Relaxed structures from a DFT study of the hcp Ru(0001) / 7 atomic planes of hcp Ti(0001) / hcp Ru(0001) junction

They can include metastable forms and reference structures, such as a clean host or a free molecule. Learned potentials proposed many of the starting structures, and made any amorphous part.

The stack (Ru160Ti91), relaxed in r2SCAN under constraints:
251
Lattice="10.7396 0 0 -5.3698 9.3007 0 0 0 49" pbc="T T F"
Ru 0 1.55 6.5
Ru 2.685 1.55 6.5
Ru 5.37 1.55 6.5
Ru 8.055 1.55 6.5
Ru -1.342 3.875 6.5
Ru 1.342 3.875 6.5
Ru 4.027 3.875 6.5
Ru 6.712 3.875 6.5
Ru -2.685 6.2 6.5
Ru 0 6.2 6.5
Ru 2.685 6.2 6.5
Ru 5.37 6.2 6.5
Ru -4.027 8.526 6.5
Ru -1.342 8.526 6.5
Ru 1.342 8.526 6.5
Ru 4.027 8.526 6.5
Ru 0 0 8.639
Ru 2.685 0 8.639
Ru 5.37 0 8.639
Ru 8.055 0 8.639
Ru -1.342 2.325 8.639
Ru 1.342 2.325 8.639
Ru 4.027 2.325 8.639
Ru 6.712 2.325 8.639
Ru -2.685 4.65 8.639
Ru 0 4.65 8.639
Ru 2.685 4.65 8.639
Ru 5.37 4.65 8.639
Ru -4.027 6.976 8.639
Ru -1.342 6.976 8.639
Ru 1.342 6.976 8.639
Ru 4.027 6.976 8.639
Ru -0.002 1.539 10.778
Ru 2.692 1.545 10.776
Ru 8.054 1.55 10.778
Ru 5.377 1.552 10.783
Ru -1.343 3.866 10.783
Ru 1.34 3.866 10.763
Ru 4.037 3.878 10.763
Ru 6.723 3.878 10.778
Ru -2.684 6.199 10.781
Ru -0.008 6.196 10.775
Ru 2.678 6.206 10.763
Ru 5.37 6.208 10.776
Ru -4.029 8.525 10.781
Ru -1.342 8.527 10.781
Ru 1.334 8.533 10.778
Ru 4.021 8.53 10.783
Ru 2.686 0.003 12.904
Ru 5.364 0.02 12.914
Ru 8.039 0 12.918
Ru -1.333 2.309 12.919
Ru 1.345 2.302 12.878
Ru 4.042 2.339 12.887
Ru 6.722 2.34 12.918
Ru -2.663 4.646 12.913
Ru 0.007 4.633 12.886
Ru 2.687 4.651 12.864
Ru 5.39 4.663 12.879
Ru -1.34 6.974 12.903
Ru 1.322 6.985 12.877
Ru 4.01 6.98 12.887
Ru 6.71 6.975 12.903
Ru 5.356 9.285 12.914
Ru 1.413 3.804 15.002
Ru 4.056 3.972 15.006
Ru 2.586 6.175 15.003
Ru 0.037 1.497 15.09
Ru 2.749 1.544 15.068
Ru 8.054 1.55 15.055
Ru 5.383 1.617 15.101
Ru -1.291 3.829 15.1
Ru 6.742 3.932 15.088
Ru -0.04 6.147 15.066
Ru -2.69 6.226 15.079
Ru 5.343 6.258 15.066
Ru -4.003 8.514 15.081
Ru -1.367 8.507 15.079
Ru 1.276 8.519 15.09
Ru 3.961 8.503 15.104
Ti 4.754 0.502 17.201
Ti 1.772 1.346 17.234
Ti -1.092 2.058 17.205
Ti 6.801 2.677 17.207
Ti 3.876 3.286 17.224
Ti 0.901 4.284 17.222
Ti -1.948 4.922 17.2
Ti 5.989 5.51 17.233
Ti 3.257 6.364 17.223
Ti 0.281 7.082 17.234
Ti 5.234 8.514 17.201
Ti 2.321 9.203 17.208
Ti -2.686 7.745 17.283
Ti 9.297 0.352 19.503
Ti 6.391 1.062 19.503
Ti 3.517 1.736 19.541
Ti 0.62 2.51 19.517
Ti 8.458 3.223 19.502
Ti 5.555 3.931 19.518
Ti 2.679 4.645 19.491
Ti -0.261 5.374 19.539
Ti -3.125 6.059 19.549
Ti 4.779 6.825 19.542
Ti 1.861 7.492 19.519
Ti -1.012 8.213 19.546
Ti -3.934 8.963 19.549
Ti 4.751 0.588 21.836
Ti 1.853 1.308 21.834
Ti -1.038 2.021 21.819
Ti 6.807 2.736 21.82
Ti 3.914 3.454 21.812
Ti 1.032 4.172 21.806
Ti -1.867 4.88 21.836
Ti 5.983 5.596 21.835
Ti 3.095 6.307 21.812
Ti 0.203 7.028 21.833
Ti -2.69 7.746 21.834
Ti 5.155 8.463 21.836
Ti 2.268 9.177 21.819
Ti 9.285 0.354 24.114
Ti 6.4 1.067 24.118
Ti 3.51 1.785 24.117
Ti 0.608 2.507 24.111
Ti 8.45 3.211 24.107
Ti 5.572 3.925 24.117
Ti 2.676 4.642 24.107
Ti -0.205 5.356 24.119
Ti -3.107 6.086 24.125
Ti 4.741 6.789 24.127
Ti 1.859 7.513 24.109
Ti -1.045 8.223 24.122
Ti -3.931 8.936 24.125
Ti 4.751 0.594 26.42
Ti 1.85 1.302 26.399
Ti -1.04 2.022 26.401
Ti 6.812 2.729 26.423
Ti 3.922 3.453 26.399
Ti 1.03 4.165 26.4
Ti -1.867 4.885 26.399
Ti 5.983 5.595 26.415
Ti 3.093 6.312 26.397
Ti 0.2 7.032 26.399
Ti -2.691 7.747 26.421
Ti 5.157 8.461 26.414
Ti 2.261 9.175 26.419
Ti 9.271 0.352 28.713
Ti 6.394 1.067 28.74
Ti 3.459 1.794 28.692
Ti 0.594 2.482 28.689
Ti 8.497 3.247 28.696
Ti 5.577 3.916 28.715
Ti 2.703 4.635 28.687
Ti -0.217 5.388 28.684
Ti -3.096 6.074 28.728
Ti 4.738 6.786 28.727
Ti 1.863 7.459 28.691
Ti -1.032 8.235 28.717
Ti -3.937 8.947 28.737
Ti 4.612 0.701 31.012
Ti 1.777 1.341 31.037
Ti -1.029 1.923 31.003
Ti 6.973 2.788 31.013
Ti 3.987 3.505 30.995
Ti 1.026 4.173 30.951
Ti -1.782 4.939 31.031
Ti 6.043 5.631 31.024
Ti 3.105 6.226 31.031
Ti 0.127 7.075 31.001
Ti -2.74 7.778 31.031
Ti 5.145 8.402 31.028
Ti 2.215 9.015 31.006
Ru 2.474 0.253 33.138
Ru 1.077 2.652 33.149
Ru 5.038 4.936 33.141
Ru 7.721 4.927 33.131
Ru -1.573 7.224 33.14
Ru 3.775 7.337 33.128
Ru 5.186 0.228 33.221
Ru 7.827 0.393 33.222
Ru 10.51 0.356 33.151
Ru 3.731 2.57 33.168
Ru 6.358 2.599 33.247
Ru 9.107 2.686 33.17
Ru -0.241 4.941 33.154
Ru 2.397 4.929 33.158
Ru 1.142 7.265 33.163
Ru 6.444 7.275 33.178
Ru 1.104 1.07 35.321
Ru 3.773 1.056 35.347
Ru -0.263 3.399 35.331
Ru 2.427 3.396 35.331
Ru 7.777 3.405 35.349
Ru -1.619 5.71 35.319
Ru 1.081 5.726 35.328
Ru 3.76 5.743 35.319
Ru 6.433 5.725 35.318
Ru -2.939 8.034 35.313
Ru 2.437 8.064 35.344
Ru 5.116 8.065 35.315
Ru 6.455 1.072 35.369
Ru 9.156 1.087 35.355
Ru 5.088 3.408 35.36
Ru -0.26 8.027 35.351
Ru 3.772 7.277 37.45
Ru 2.423 0.29 37.451
Ru 5.106 0.289 37.468
Ru 7.803 0.301 37.469
Ru 10.489 0.302 37.455
Ru 1.082 2.623 37.453
Ru 3.758 2.619 37.459
Ru 6.444 2.629 37.472
Ru 9.136 2.632 37.459
Ru -0.263 4.949 37.453
Ru 2.423 4.951 37.452
Ru 5.099 4.957 37.456
Ru 7.786 4.955 37.45
Ru -1.607 7.264 37.455
Ru 1.087 7.27 37.456
Ru 6.45 7.275 37.455
Ru 1.081 1.074 39.594
Ru 3.766 1.074 39.594
Ru 6.451 1.074 39.594
Ru 9.135 1.074 39.594
Ru -0.262 3.399 39.594
Ru 2.423 3.399 39.594
Ru 5.108 3.399 39.594
Ru 7.793 3.399 39.594
Ru -1.604 5.724 39.594
Ru 1.081 5.724 39.594
Ru 3.766 5.724 39.594
Ru 6.451 5.724 39.594
Ru -2.947 8.05 39.594
Ru -0.262 8.05 39.594
Ru 2.423 8.05 39.594
Ru 5.108 8.05 39.594
Ru 2.423 0.299 41.733
Ru 5.108 0.299 41.733
Ru 7.793 0.299 41.733
Ru 10.478 0.299 41.733
Ru 1.081 2.624 41.733
Ru 3.766 2.624 41.733
Ru 6.451 2.624 41.733
Ru 9.135 2.624 41.733
Ru -0.262 4.949 41.733
Ru 2.423 4.949 41.733
Ru 5.108 4.949 41.733
Ru 7.793 4.949 41.733
Ru -1.604 7.274 41.733
Ru 1.081 7.274 41.733
Ru 3.766 7.274 41.733
Ru 6.451 7.274 41.733

The stack (Ru160Ti91), relaxed in r2SCAN under constraints:
251
Lattice="10.7396 0 0 -5.3698 9.3007 0 0 0 49" pbc="T T F"
Ru 0 1.55 6.5
Ru 2.685 1.55 6.5
Ru 5.37 1.55 6.5
Ru 8.055 1.55 6.5
Ru -1.342 3.875 6.5
Ru 1.342 3.875 6.5
Ru 4.027 3.875 6.5
Ru 6.712 3.875 6.5
Ru -2.685 6.2 6.5
Ru 0 6.2 6.5
Ru 2.685 6.2 6.5
Ru 5.37 6.2 6.5
Ru -4.027 8.526 6.5
Ru -1.342 8.526 6.5
Ru 1.342 8.526 6.5
Ru 4.027 8.526 6.5
Ru 0 0 8.639
Ru 2.685 0 8.639
Ru 5.37 0 8.639
Ru 8.055 0 8.639
Ru -1.342 2.325 8.639
Ru 1.342 2.325 8.639
Ru 4.027 2.325 8.639
Ru 6.712 2.325 8.639
Ru -2.685 4.65 8.639
Ru 0 4.65 8.639
Ru 2.685 4.65 8.639
Ru 5.37 4.65 8.639
Ru -4.027 6.976 8.639
Ru -1.342 6.976 8.639
Ru 1.342 6.976 8.639
Ru 4.027 6.976 8.639
Ru 0.006 1.547 10.78
Ru 8.053 1.541 10.78
Ru 2.69 1.552 10.784
Ru 5.368 1.551 10.779
Ru -1.343 3.865 10.765
Ru 1.355 3.877 10.767
Ru 4.038 3.878 10.779
Ru 6.712 3.865 10.783
Ru -2.693 6.194 10.771
Ru -0.004 6.205 10.757
Ru 2.688 6.207 10.775
Ru 5.371 6.199 10.781
Ru -4.028 8.527 10.781
Ru -1.352 8.534 10.776
Ru 1.336 8.533 10.782
Ru 4.025 8.526 10.781
Ru 0.001 0.003 12.907
Ru 2.678 0.018 12.914
Ru 5.351 0.001 12.91
Ru 1.355 2.341 12.893
Ru 4.032 2.339 12.922
Ru 6.718 2.308 12.922
Ru 9.398 2.306 12.887
Ru 0.008 4.647 12.862
Ru 5.393 4.647 12.912
Ru 8.063 4.632 12.885
Ru 2.707 4.664 12.884
Ru -4.022 6.97 12.901
Ru -1.364 6.983 12.866
Ru 1.332 6.983 12.88
Ru 4.03 6.975 12.905
Ru 2.67 9.289 12.915
Ru -1.254 3.815 15.019
Ru 1.383 3.972 15.034
Ru -0.077 6.187 14.957
Ru 0.052 1.54 15.074
Ru 5.355 1.546 15.058
Ru 8.084 1.504 15.106
Ru 2.686 1.604 15.108
Ru 6.763 3.824 15.088
Ru 4.063 3.926 15.077
Ru -2.71 6.14 15.062
Ru 5.372 6.224 15.094
Ru 2.66 6.271 15.068
Ru -4.059 8.503 15.075
Ru -1.419 8.501 15.09
Ru 1.269 8.506 15.105
Ru 4.045 8.525 15.073
Ti 1.97 0.455 17.204
Ti 9.746 1.292 17.238
Ti 6.861 1.992 17.204
Ti 4.003 2.631 17.202
Ti 1.075 3.239 17.23
Ti -1.912 4.201 17.222
Ti 6.013 4.86 17.195
Ti 3.199 5.432 17.227
Ti 0.453 6.287 17.213
Ti -2.544 7.034 17.245
Ti 2.453 8.462 17.214
Ti -0.458 9.157 17.214
Ti 5.238 7.692 17.278
Ti 6.499 0.293 19.517
Ti 3.596 1.003 19.506
Ti 0.722 1.681 19.547
Ti 8.563 2.447 19.518
Ti 5.66 3.164 19.492
Ti 2.759 3.87 19.521
Ti -0.118 4.582 19.493
Ti -3.049 5.31 19.544
Ti 4.825 6.001 19.543
Ti 1.984 6.762 19.53
Ti -0.936 7.436 19.516
Ti -3.819 8.155 19.547
Ti 4.013 8.906 19.553
Ti 1.954 0.53 21.834
Ti 9.793 1.249 21.839
Ti 6.907 1.964 21.82
Ti 4.016 2.676 21.817
Ti 1.118 3.395 21.815
Ti -1.76 4.11 21.815
Ti 6.077 4.82 21.834
Ti 3.189 5.543 21.831
Ti 0.302 6.25 21.808
Ti -2.59 6.969 21.833
Ti 5.256 7.684 21.837
Ti 2.361 8.402 21.838
Ti -0.53 9.112 21.821
Ti 6.498 0.296 24.116
Ti 3.606 1.005 24.108
Ti 0.709 1.73 24.117
Ti 8.554 2.448 24.116
Ti 5.666 3.15 24.111
Ti 2.776 3.869 24.109
Ti -0.115 4.592 24.111
Ti -3.005 5.298 24.128
Ti 4.842 6.02 24.122
Ti 1.942 6.738 24.123
Ti -0.94 7.444 24.116
Ti -3.838 8.159 24.121
Ti 4.012 8.875 24.124
Ti 1.953 0.528 26.396
Ti 9.797 1.242 26.407
Ti 6.9 1.954 26.415
Ti 4.018 2.68 26.395
Ti 1.122 3.396 26.395
Ti -1.764 4.115 26.409
Ti 6.089 4.817 26.409
Ti 3.187 5.542 26.403
Ti 0.306 6.251 26.414
Ti -2.599 6.968 26.411
Ti 5.254 7.697 26.421
Ti 2.364 8.4 26.443
Ti -0.521 9.115 26.405
Ti 6.478 0.291 28.734
Ti 3.578 1.004 28.678
Ti 0.722 1.745 28.681
Ti 8.57 2.449 28.693
Ti 5.669 3.152 28.71
Ti 2.792 3.856 28.68
Ti -0.114 4.586 28.711
Ti 4.846 6.003 28.693
Ti 1.959 6.718 28.731
Ti -0.952 7.453 28.7
Ti -3.833 8.168 28.717
Ti 4.018 8.89 28.736
Ti -3.005 5.302 28.752
Ti 1.891 0.518 31.006
Ti 9.906 1.278 30.991
Ti 7.017 2.048 31.008
Ti 4.055 2.639 30.995
Ti 1.154 3.452 31
Ti -1.744 4.131 31.038
Ti 6.093 4.805 31.036
Ti 3.175 5.438 30.993
Ti 0.179 6.304 31.012
Ti -2.619 6.971 31.04
Ti 5.267 7.555 31.01
Ti -0.621 9.192 30.998
Ti 2.339 8.395 31.076
Ru -0.283 3.734 33.112
Ru 5.06 3.778 33.116
Ru -2.929 8.427 33.118
Ru 3.721 1.424 33.166
Ru 6.356 1.369 33.166
Ru 9.034 1.445 33.167
Ru 1.065 1.477 33.166
Ru 2.432 3.747 33.17
Ru 7.718 3.761 33.165
Ru -1.593 6.048 33.172
Ru 1.163 6.059 33.153
Ru 6.456 6.137 33.17
Ru 3.795 6.162 33.156
Ru -0.229 8.337 33.161
Ru 5.078 8.518 33.16
Ru 2.415 8.417 33.373
Ru -0.293 2.214 35.334
Ru 2.409 2.215 35.329
Ru 5.088 2.225 35.33
Ru -1.626 4.526 35.317
Ru 1.06 4.531 35.325
Ru 3.757 4.558 35.331
Ru 6.426 4.554 35.316
Ru -0.269 6.842 35.347
Ru -2.945 6.868 35.314
Ru 5.111 6.884 35.348
Ru -4.289 9.192 35.328
Ru -1.605 9.177 35.333
Ru 7.756 2.222 35.351
Ru 2.419 6.848 35.387
Ru 1.048 9.191 35.388
Ru 3.766 9.209 35.389
Ru 1.066 1.443 37.456
Ru 3.749 1.439 37.456
Ru 6.427 1.448 37.47
Ru 9.116 1.454 37.469
Ru -0.278 3.764 37.455
Ru 2.411 3.765 37.456
Ru 5.092 3.768 37.455
Ru 7.771 3.772 37.457
Ru -1.62 6.082 37.458
Ru 1.064 6.079 37.468
Ru 3.765 6.088 37.467
Ru 6.444 6.094 37.458
Ru -2.958 8.416 37.455
Ru -0.284 8.403 37.468
Ru 2.409 8.415 37.489
Ru 5.107 8.42 37.469
Ru -0.276 2.216 39.6
Ru 2.409 2.216 39.6
Ru 5.094 2.216 39.6
Ru 7.779 2.216 39.6
Ru -1.618 4.541 39.6
Ru 1.067 4.541 39.6
Ru 3.752 4.541 39.6
Ru 6.437 4.541 39.6
Ru -2.961 6.866 39.6
Ru -0.276 6.866 39.6
Ru 2.409 6.866 39.6
Ru 5.094 6.866 39.6
Ru -4.303 9.191 39.6
Ru -1.618 9.191 39.6
Ru 1.067 9.191 39.6
Ru 3.752 9.191 39.6
Ru 1.067 1.441 41.739
Ru 3.752 1.441 41.739
Ru 6.437 1.441 41.739
Ru 9.121 1.441 41.739
Ru -0.276 3.766 41.739
Ru 2.409 3.766 41.739
Ru 5.094 3.766 41.739
Ru 7.779 3.766 41.739
Ru -1.618 6.091 41.739
Ru 1.067 6.091 41.739
Ru 3.752 6.091 41.739
Ru 6.437 6.091 41.739
Ru -2.961 8.416 41.739
Ru -0.276 8.416 41.739
Ru 2.409 8.416 41.739
Ru 5.094 8.416 41.739

The stack (Ru160Ti91), relaxed in r2SCAN under constraints:
251
Lattice="10.7396 0 0 -5.3698 9.3007 0 0 0 49" pbc="T T F"
Ru 0 1.55 6.5
Ru 2.685 1.55 6.5
Ru 5.37 1.55 6.5
Ru 8.055 1.55 6.5
Ru -1.342 3.875 6.5
Ru 1.342 3.875 6.5
Ru 4.027 3.875 6.5
Ru 6.712 3.875 6.5
Ru -2.685 6.2 6.5
Ru 0 6.2 6.5
Ru 2.685 6.2 6.5
Ru 5.37 6.2 6.5
Ru -4.027 8.526 6.5
Ru -1.342 8.526 6.5
Ru 1.342 8.526 6.5
Ru 4.027 8.526 6.5
Ru 0 0 8.639
Ru 2.685 0 8.639
Ru 5.37 0 8.639
Ru 8.055 0 8.639
Ru -1.342 2.325 8.639
Ru 1.342 2.325 8.639
Ru 4.027 2.325 8.639
Ru 6.712 2.325 8.639
Ru -2.685 4.65 8.639
Ru 0 4.65 8.639
Ru 2.685 4.65 8.639
Ru 5.37 4.65 8.639
Ru -4.027 6.976 8.639
Ru -1.342 6.976 8.639
Ru 1.342 6.976 8.639
Ru 4.027 6.976 8.639
Ru 8.055 1.549 10.75
Ru 2.687 1.549 10.784
Ru 5.361 1.537 10.771
Ru 0.012 1.554 10.77
Ru -1.348 3.888 10.77
Ru 1.341 3.877 10.783
Ru 4.025 3.873 10.783
Ru 6.702 3.883 10.769
Ru -2.693 6.206 10.781
Ru -0.002 6.198 10.784
Ru 2.687 6.2 10.783
Ru 5.368 6.203 10.784
Ru -4.02 8.528 10.781
Ru -1.344 8.516 10.781
Ru 1.34 8.513 10.771
Ru 4.041 8.523 10.772
Ru 0.017 0.017 12.891
Ru 2.7 0.001 12.925
Ru -1.329 2.343 12.851
Ru 1.356 2.325 12.912
Ru 4.04 2.311 12.906
Ru 6.693 2.326 12.85
Ru -0.018 4.648 12.906
Ru 2.685 4.65 12.91
Ru 5.363 4.66 12.91
Ru 8.032 4.656 12.889
Ru -1.35 6.96 12.923
Ru 1.336 6.965 12.914
Ru 4.033 6.992 12.908
Ru 6.702 6.988 12.923
Ru 0.007 9.276 12.891
Ru 2.695 9.282 12.852
Ru 8.058 1.552 14.865
Ru 5.414 1.471 15.077
Ru 2.716 1.561 15.122
Ru -0.018 1.651 15.081
Ru 6.63 3.804 15.074
Ru -1.43 3.878 15.075
Ru 1.341 3.91 15.073
Ru 3.996 3.858 15.073
Ru -2.744 6.195 15.074
Ru -0.005 6.168 15.127
Ru 2.708 6.181 15.07
Ru 5.337 6.214 15.123
Ru -1.316 8.481 15.068
Ru 1.44 8.493 15.085
Ru -4.008 8.571 15.069
Ru 4.071 8.598 15.084
Ti 3.039 0.104 17.2
Ti 0.188 0.687 17.23
Ti 8.007 1.523 17.162
Ti 5.041 2.323 17.243
Ti 2.18 2.952 17.236
Ti -0.547 3.711 17.248
Ti 7.306 4.478 17.23
Ti 4.346 5.069 17.241
Ti 1.441 5.883 17.241
Ti -1.458 6.562 17.2
Ti 6.382 7.237 17.202
Ti 3.464 7.866 17.246
Ti 0.466 8.736 17.228
Ti 4.707 0.583 19.54
Ti 1.826 1.298 19.524
Ti -1.061 2.021 19.505
Ti 6.769 2.721 19.504
Ti -1.879 4.881 19.546
Ti 5.956 5.584 19.526
Ti 0.176 7.018 19.529
Ti -2.716 7.734 19.487
Ti 5.134 8.437 19.545
Ti 2.247 9.15 19.509
Ti 3.868 3.436 19.56
Ti 1.01 4.176 19.558
Ti 3.082 6.286 19.56
Ti 3.06 0.101 21.829
Ti 0.175 0.826 21.825
Ti 8.024 1.531 21.796
Ti 5.137 2.246 21.833
Ti 2.24 2.959 21.845
Ti -0.651 3.673 21.834
Ti 7.189 4.385 21.817
Ti 4.307 5.112 21.844
Ti 1.411 5.824 21.845
Ti -1.476 6.548 21.829
Ti 6.377 7.25 21.828
Ti 3.476 7.975 21.836
Ti 0.597 8.683 21.825
Ti 4.714 0.573 24.123
Ti 1.822 1.295 24.128
Ti -1.069 2.002 24.115
Ti 6.786 2.725 24.116
Ti 3.885 3.437 24.124
Ti 1.002 4.155 24.131
Ti -1.895 4.871 24.118
Ti 5.962 5.583 24.119
Ti 3.065 6.31 24.131
Ti 0.178 7.02 24.126
Ti -2.716 7.739 24.11
Ti 5.131 8.453 24.123
Ti 2.235 9.169 24.126
Ti 3.062 0.102 26.421
Ti 0.181 0.818 26.424
Ti 8.019 1.527 26.403
Ti 5.132 2.247 26.408
Ti 2.244 2.956 26.435
Ti -0.651 3.676 26.405
Ti 7.199 4.391 26.403
Ti 4.303 5.111 26.407
Ti 1.41 5.822 26.423
Ti -1.475 6.538 26.401
Ti 6.367 7.259 26.401
Ti 3.48 7.975 26.419
Ti 0.588 8.686 26.417
Ti 4.701 0.578 28.717
Ti 1.824 1.289 28.747
Ti -1.107 2.018 28.696
Ti 6.767 2.709 28.696
Ti 3.927 3.471 28.709
Ti 1.005 4.143 28.723
Ti -1.874 4.863 28.693
Ti 5.955 5.615 28.686
Ti 3.073 6.302 28.725
Ti 0.167 7.013 28.732
Ti -2.705 7.689 28.691
Ti 5.135 8.457 28.721
Ti 2.232 9.171 28.747
Ti 0.033 0.912 31.018
Ti 7.955 1.567 31.043
Ti 5.142 2.14 31.012
Ti 2.397 3 31.025
Ti -0.599 3.74 30.996
Ti 7.183 4.399 30.96
Ti 4.395 5.17 31.028
Ti 1.482 5.864 31.026
Ti -1.459 6.461 31.035
Ti 6.315 7.302 31.002
Ti 3.433 8.001 31.037
Ti 0.575 8.637 31.036
Ti -2.353 9.247 31.009
Ru 7.306 2.921 33.146
Ru 0.518 5.198 33.148
Ru 3.204 5.201 33.135
Ru 4.649 7.5 33.135
Ru -0.746 7.602 33.131
Ru 0.681 0.509 33.221
Ru 8.699 0.522 33.15
Ru 5.998 0.624 33.162
Ru 3.318 0.668 33.209
Ru -0.775 2.837 33.177
Ru 4.595 2.966 33.173
Ru -2.122 5.199 33.165
Ru 5.981 5.219 33.165
Ru -3.38 7.537 33.165
Ru 1.922 7.544 33.182
Ru 1.857 2.88 33.279
Ru 7.329 1.343 35.327
Ru -2.086 3.667 35.338
Ru 5.965 3.671 35.335
Ru -3.433 6 35.333
Ru -0.756 6.015 35.325
Ru 1.917 5.998 35.329
Ru 4.606 5.985 35.324
Ru -2.078 8.338 35.346
Ru 0.599 8.336 35.318
Ru 3.284 8.305 35.317
Ru -0.741 1.328 35.354
Ru 1.944 1.343 35.377
Ru 4.643 1.36 35.356
Ru 0.572 3.68 35.373
Ru 3.267 3.679 35.359
Ru -4.775 8.302 35.352
Ru 0.593 0.561 37.474
Ru 3.291 0.573 37.473
Ru 5.974 0.575 37.46
Ru 8.648 0.561 37.456
Ru -0.757 2.89 37.467
Ru 1.932 2.901 37.481
Ru 4.624 2.904 37.464
Ru 7.307 2.895 37.458
Ru -2.092 5.223 37.458
Ru 0.584 5.23 37.463
Ru 3.272 5.229 37.456
Ru 5.962 5.222 37.458
Ru -3.427 7.543 37.46
Ru -0.743 7.549 37.455
Ru 1.934 7.548 37.46
Ru 4.619 7.538 37.46
Ru -0.748 1.347 39.6
Ru 1.937 1.347 39.6
Ru 4.621 1.347 39.6
Ru 7.306 1.347 39.6
Ru -2.091 3.672 39.6
Ru 0.594 3.672 39.6
Ru 3.279 3.672 39.6
Ru 5.964 3.672 39.6
Ru -3.433 5.997 39.6
Ru -0.748 5.997 39.6
Ru 1.937 5.997 39.6
Ru 4.621 5.997 39.6
Ru -4.776 8.322 39.6
Ru -2.091 8.322 39.6
Ru 0.594 8.322 39.6
Ru 3.279 8.322 39.6
Ru 0.594 0.572 41.739
Ru 3.279 0.572 41.739
Ru 5.964 0.572 41.739
Ru 8.649 0.572 41.739
Ru -0.748 2.897 41.739
Ru 1.937 2.897 41.739
Ru 4.621 2.897 41.739
Ru 7.306 2.897 41.739
Ru -2.091 5.222 41.739
Ru 0.594 5.222 41.739
Ru 3.279 5.222 41.739
Ru 5.964 5.222 41.739
Ru -3.433 7.547 41.739
Ru -0.748 7.547 41.739
Ru 1.937 7.547 41.739
Ru 4.621 7.547 41.739
